Relaxed structures from a DFT study of the aqueous cleavage of the Al-O bond of AlF2(H2O)-OAl(OH)2(H2O) (a cluster model of Al2O3) by water; 3 further explicit waters, hydrolysis

They can include metastable forms and fragments. Learned potentials proposed many of the starting structures.

The reactants' complex (2 Al, 2 F, 14 H and 9 O atoms, singlet), relaxed in B3LYP-D4 in a continuum of water:
27
pbc="F F F"
O -0.051 -2.739 -0.988
Al 0.127 -1.635 0.367
O -0.642 -2.124 1.869
O 1.824 -1.185 0.536
O -0.662 -0.061 -0.007
Al -0.238 1.781 -0.31
O 1.648 1.319 0.006
F -1.963 2.067 -0.581
F 0.269 3.446 -0.561
O -0.139 -1.087 -3.128
O 0.085 1.38 -2.218
O -0.411 2.099 1.619
O -0.872 0.136 3.313
H -0.802 -3.349 -0.99
H -0.335 -2.922 2.319
H 2.488 -1.694 0.052
H -0.099 -1.751 -2.387
H 2.258 1.61 -0.69
H 1.852 0.342 0.195
H -1.627 -0.122 -0.09
H 0.591 -1.318 -3.722
H -0.378 1.944 -2.855
H -0.005 0.433 -2.549
H -0.592 1.333 2.25
H 0.27 2.651 2.033
H -1.77 0.188 3.674
H -0.824 -0.742 2.844

The products' complex (2 Al, 2 F, 14 H and 9 O atoms, singlet), relaxed in B3LYP-D4 in a continuum of water:
27
pbc="F F F"
O 0.777 -0.233 -2.156
Al 2.24 -0.555 -1.184
O 3.668 -0.883 -2.144
O 1.661 -1.945 -0.242
O 2.564 0.864 -0.187
Al -1.878 -0.856 0.511
O -2.899 0.661 1.153
F -3.319 -1.771 0.378
F -0.895 -0.755 1.927
O -0.827 -2.327 -0.091
O -1.34 0.135 -0.94
O 0.825 1.4 1.812
O -1.406 2.786 1.229
H 0.852 0.385 -2.896
H 3.682 -1.692 -2.672
H 2.147 -2.22 0.547
H -1.109 -2.796 -0.891
H -2.391 1.539 1.226
H -3.742 0.853 0.711
H 3.468 0.995 0.128
H 0.203 -2.2 -0.147
H -1.556 1.08 -0.975
H -0.428 -0.026 -1.483
H 1.464 1.213 1.073
H 0.331 0.565 1.933
H -0.522 2.368 1.434
H -1.569 3.417 1.946
